Relaxed structures: P-3m1 TiTe2(0001) on P-3m1 CaMg2Bi2(0001)

12 cells of TiTe2(0001) on 7 of CaMg2Bi2(0001), with [01-10] along [5-4-10]; the film is strained by −4.4% and −4.4% in the plane and +5.3% along its normal. The learned potential PET-MAD placed the film on the substrate, for up to three pairs of terminations. DFT then relaxed up to 6 Å on each side of the interface, with the rest of the substrate held and the rest of the film rigid, and the same atoms of each slab alone.

The interface (42 Bi, 21 Ca, 42 Mg, 48 Te and 24 Ti atoms), relaxed in r2SCAN+rVV10:
177
Lattice="-2.367 12.2996 0 -9.4682 -8.1997 0 0 0 48" pbc="T T F"
Mg -9.469 -2.73 7.078
Mg -4.735 -2.73 7.078
Mg -7.102 1.37 7.078
Mg -2.368 1.37 7.078
Mg -9.469 5.47 7.078
Mg -4.735 5.47 7.078
Mg -2.368 9.57 7.078
Bi -9.467 -5.464 7.698
Bi -7.1 -1.364 7.698
Bi -2.366 -1.364 7.698
Bi -9.467 2.736 7.698
Bi -4.733 2.736 7.698
Bi -7.1 6.836 7.698
Bi -2.366 6.836 7.698
Ca -7.096 -4.098 9.666
Ca -9.463 0.002 9.666
Ca -4.729 0.002 9.666
Ca -11.83 4.101 9.666
Ca -7.096 4.101 9.666
Ca -2.362 4.101 9.666
Ca -4.729 8.201 9.666
Bi -9.468 -2.733 11.526
Bi -4.734 -2.733 11.526
Bi -7.101 1.367 11.526
Bi -2.367 1.367 11.526
Bi -9.468 5.467 11.526
Bi -4.734 5.466 11.526
Bi -2.367 9.566 11.526
Mg -9.468 -5.466 12.519
Mg -7.101 -1.367 12.519
Mg -2.367 -1.367 12.519
Mg -9.468 2.733 12.519
Mg -4.734 2.733 12.519
Mg -7.101 6.833 12.519
Mg -2.367 6.833 12.519
Mg -9.468 -2.733 14.488
Mg -4.734 -2.733 14.488
Mg -7.101 1.367 14.488
Mg -2.367 1.367 14.488
Mg -9.468 5.467 14.488
Mg -4.734 5.466 14.488
Mg -2.367 9.566 14.488
Bi -9.468 -5.466 15.481
Bi -7.101 -1.367 15.481
Bi -2.367 -1.367 15.481
Bi -9.468 2.733 15.481
Bi -4.734 2.733 15.481
Bi -7.101 6.833 15.481
Bi -2.367 6.833 15.481
Ca -7.101 -4.1 17.329
Ca -9.468 0 17.329
Ca -4.734 0 17.329
Ca 0 0 17.329
Ca -7.101 4.1 17.329
Ca -2.367 4.1 17.329
Ca -4.734 8.2 17.329
Bi -9.468 -2.733 19.177
Bi -4.734 -2.733 19.177
Bi -7.101 1.367 19.177
Bi -2.367 1.367 19.177
Bi -9.468 5.467 19.177
Bi -4.734 5.466 19.177
Bi -2.367 9.566 19.177
Mg -9.468 -5.466 20.17
Mg -7.101 -1.367 20.17
Mg -2.367 -1.367 20.17
Mg -9.468 2.733 20.17
Mg -4.734 2.733 20.17
Mg -7.101 6.833 20.17
Mg -2.367 6.833 20.17
Mg -9.468 -2.733 22.139
Mg -4.734 -2.733 22.139
Mg -7.101 1.367 22.139
Mg -2.367 1.367 22.139
Mg -9.468 5.467 22.139
Mg -4.734 5.466 22.139
Mg -2.367 9.566 22.139
Bi -9.472 -5.466 23.116
Bi -7.102 -1.367 23.114
Bi -2.364 -1.368 23.116
Bi -9.472 2.738 23.119
Bi -4.735 2.744 23.118
Bi -7.096 6.832 23.116
Bi -2.375 6.833 23.117
Ca -7.088 -4.125 24.97
Ca -9.492 -0.005 24.965
Ca -4.719 0.019 24.962
Ca -0.006 0.01 24.993
Ca -7.106 4.119 24.993
Ca -2.372 4.109 24.996
Ca -4.734 8.194 24.999
Bi -9.44 -2.76 26.748
Bi -4.726 -2.711 26.749
Bi -7.125 1.367 26.711
Bi -2.358 1.405 26.81
Bi -9.467 5.457 26.831
Bi -2.393 9.566 26.827
Bi -4.738 5.483 26.898
Mg -7.096 -1.348 27.612
Mg -2.413 -1.311 27.737
Mg -9.473 2.691 27.717
Mg -4.788 2.699 27.711
Mg -9.438 -5.446 27.802
Mg -2.286 6.821 27.753
Mg -7.132 6.89 27.794
Te -9.299 -7.999 30.477
Te -8.144 -4.613 30.477
Te -10.539 -1.837 30.518
Te -6.937 -1.178 30.484
Te -3.342 -0.51 30.484
Te -9.313 1.607 30.484
Te -5.704 2.282 30.506
Te -2.191 2.949 30.516
Te -8.094 4.995 30.526
Te -6.922 8.342 30.528
Te -4.561 5.673 30.63
Te -3.395 9.069 30.555
Ti -6.559 -3.262 32.241
Ti -8.924 -0.451 32.228
Ti -5.313 0.188 32.221
Ti -7.717 -6.653 32.282
Ti -10.097 -3.887 32.292
Ti -2.995 -2.562 32.307
Ti -1.779 0.892 32.277
Ti -11.295 2.265 32.289
Ti -7.696 2.949 32.272
Ti -4.129 3.631 32.344
Ti -6.532 6.321 32.373
Ti -3.009 7.052 32.373
Te -8.499 -2.511 34.01
Te -4.98 -1.86 34.012
Te -7.297 0.867 33.99
Te -3.76 1.53 34.046
Te -9.674 3.608 34.048
Te -9.684 -5.95 34.053
Te -6.169 -5.266 34.073
Te -1.408 -1.166 34.06
Te -10.841 0.225 34.066
Te -6.129 4.262 34.107
Te -2.561 4.987 34.117
Te -4.972 7.724 34.135
Te -9.283 -8.007 37.424
Te -8.099 -4.591 37.424
Te -4.549 -3.907 37.424
Te -10.466 -1.857 37.424
Te -6.916 -1.174 37.424
Te -3.365 -0.491 37.424
Te -9.283 1.559 37.424
Te -5.732 2.242 37.424
Te -2.182 2.926 37.424
Te -8.099 4.976 37.424
Te -4.549 5.659 37.424
Te -3.365 9.076 37.424
Ti -7.706 -6.649 39.202
Ti -10.073 -3.916 39.202
Ti -6.523 -3.232 39.202
Ti -2.972 -2.549 39.202
Ti -8.89 -0.499 39.202
Ti -5.339 0.184 39.202
Ti -1.789 0.867 39.202
Ti -11.257 2.234 39.202
Ti -7.706 2.917 39.202
Ti -4.156 3.601 39.202
Ti -6.523 6.334 39.202
Ti -2.972 7.017 39.202
Te -9.678 -5.958 40.987
Te -6.127 -5.275 40.987
Te -8.494 -2.541 40.987
Te -4.944 -1.858 40.987
Te -1.393 -1.175 40.987
Te -10.861 0.192 40.987
Te -7.311 0.875 40.987
Te -3.76 1.558 40.987
Te -9.678 3.608 40.987
Te -6.127 4.292 40.987
Te -2.577 4.975 40.987
Te -4.944 7.708 40.987

The strained slab of P-3m1 TiTe2(0001) alone (48 Te and 24 Ti atoms), relaxed in r2SCAN+rVV10:
72
Lattice="-2.367 12.2996 0 -9.4682 -8.1997 0 0 0 24" pbc="T T F"
Te -9.296 -7.999 6.763
Te -8.114 -4.583 6.764
Te -4.563 -3.901 6.764
Te -10.48 -1.85 6.763
Te -6.929 -1.167 6.763
Te -3.379 -0.484 6.763
Te -9.297 1.566 6.763
Te -5.747 2.25 6.764
Te -2.196 2.932 6.763
Te -8.114 4.983 6.763
Te -4.562 5.667 6.763
Te -3.379 9.083 6.763
Ti -7.717 -6.633 8.55
Ti -10.081 -3.898 8.55
Ti -6.531 -3.216 8.55
Ti -2.98 -2.531 8.549
Ti -8.9 -0.482 8.55
Ti -11.265 2.251 8.55
Ti -7.715 2.935 8.55
Ti -4.165 3.618 8.549
Ti -6.533 6.352 8.55
Ti -5.35 0.2 8.55
Ti -1.799 0.885 8.55
Ti -2.983 7.034 8.55
Te -9.68 -5.954 10.316
Te -6.13 -5.27 10.316
Te -8.496 -2.537 10.316
Te -4.947 -1.854 10.316
Te -1.396 -1.171 10.316
Te -10.863 0.197 10.316
Te -7.313 0.88 10.316
Te -3.762 1.563 10.316
Te -9.681 3.613 10.316
Te -6.13 4.296 10.316
Te -2.58 4.98 10.316
Te -4.946 7.713 10.316
Te -9.284 -7.997 13.659
Te -8.101 -4.58 13.659
Te -4.55 -3.897 13.659
Te -10.468 -1.847 13.659
Te -6.917 -1.163 13.659
Te -3.366 -0.48 13.659
Te -9.284 1.57 13.659
Te -5.734 2.253 13.659
Te -2.183 2.937 13.659
Te -8.101 4.986 13.659
Te -4.55 5.67 13.659
Te -3.366 9.086 13.659
Ti -7.707 -6.638 15.438
Ti -10.074 -3.905 15.438
Ti -6.524 -3.222 15.438
Ti -2.973 -2.538 15.438
Ti -8.891 -0.488 15.438
Ti -5.34 0.195 15.438
Ti -1.79 0.878 15.438
Ti -11.258 2.245 15.438
Ti -7.707 2.928 15.438
Ti -4.157 3.611 15.438
Ti -6.524 6.345 15.438
Ti -2.973 7.028 15.438
Te -9.679 -5.947 17.222
Te -6.128 -5.264 17.222
Te -8.495 -2.531 17.222
Te -4.945 -1.847 17.222
Te -1.394 -1.164 17.222
Te -10.863 0.203 17.222
Te -7.312 0.886 17.222
Te -3.761 1.569 17.222
Te -9.679 3.619 17.222
Te -6.128 4.302 17.222
Te -2.578 4.986 17.222
Te -4.945 7.719 17.222
